Relaxed crystal structures

FeS (I-4m2), relaxed in r2SCAN:
{"group": "I-4m2", "cell": {"a": 3.681, "c": 5.561}, "sites": [["Fe", "2a", 0, 0, 0], ["S", "2c", 0, 0.5, 0.25]]}

FeS (R32), relaxed in r2SCAN:
{"group": "R32", "cell": {"a": 5.945, "c": 17.728}, "sites": [["Fe", "18f", 0.2608, -0.0071, 0.0854], ["S", "9d", 0.6675, 0, 0], ["S", "6c", 0, 0, 0.1834], ["S", "3b", 0, 0, 0.5]]}

Fe2S3 (Cmc21), relaxed in r2SCAN:
{"group": "Cmc2_1", "cell": {"a": 10.934, "b": 6.423, "c": 6.137}, "sites": [["Fe", "8b", 0.1634, 0.3395, 0], ["S", "8b", 0.1708, 0.3256, 0.3746], ["S", "4a", 0, 0.1884, 0.8841]]}

Fe2S3 (C2/m), relaxed in r2SCAN:
{"group": "C2/m", "cell": {"a": 15.422, "b": 3.543, "c": 6.919, "beta": 102.95}, "sites": [["Fe", "4i", 0.0879, 0, 0.793], ["Fe", "4i", 0.3432, 0, 0.684], ["S", "4i", 0.1692, 0, 0.0953], ["S", "4i", 0.1738, 0, 0.5727], ["S", "4i", 0.5041, 0, 0.2558]]}

FeS (R3m), relaxed in r2SCAN:
{"group": "R3m", "cell": {"a": 10.064, "c": 3.372}, "sites": [["Fe", "9b", 0.9159, 0.0841, 0.475], ["S", "9b", 0.113, 0.887, -0.005]]}

La2FeO2S2 (Ibam), relaxed in r2SCAN:
{"group": "Ibam", "cell": {"a": 16.915, "b": 5.736, "c": 5.662}, "sites": [["La", "8j", 0.1764, 0.7507, 0], ["Fe", "4a", 0, 0, 0.25], ["O", "8f", 0.2513, 0, 0.25], ["S", "8j", 0.0787, 0.2238, 0]]}

FeS (P42/mmc), relaxed in r2SCAN:
{"group": "P4_2/mmc", "cell": {"a": 3.692, "c": 5.309}, "sites": [["Fe", "2e", 0, 0, 0.25], ["S", "2c", 0, 0.5, 0]]}

La2FeO2S2 (Pccm), relaxed in r2SCAN:
{"group": "Pccm", "cell": {"a": 8.458, "b": 5.732, "c": 5.661}, "sites": [["La", "4q", 0.3527, 0.7503, 0], ["Fe", "2e", 0, 0, 0.25], ["O", "2f", 0.5, 0, 0.25], ["O", "2h", 0.5, 0.5, 0.25], ["S", "4q", 0.1572, 0.2243, 0]]}
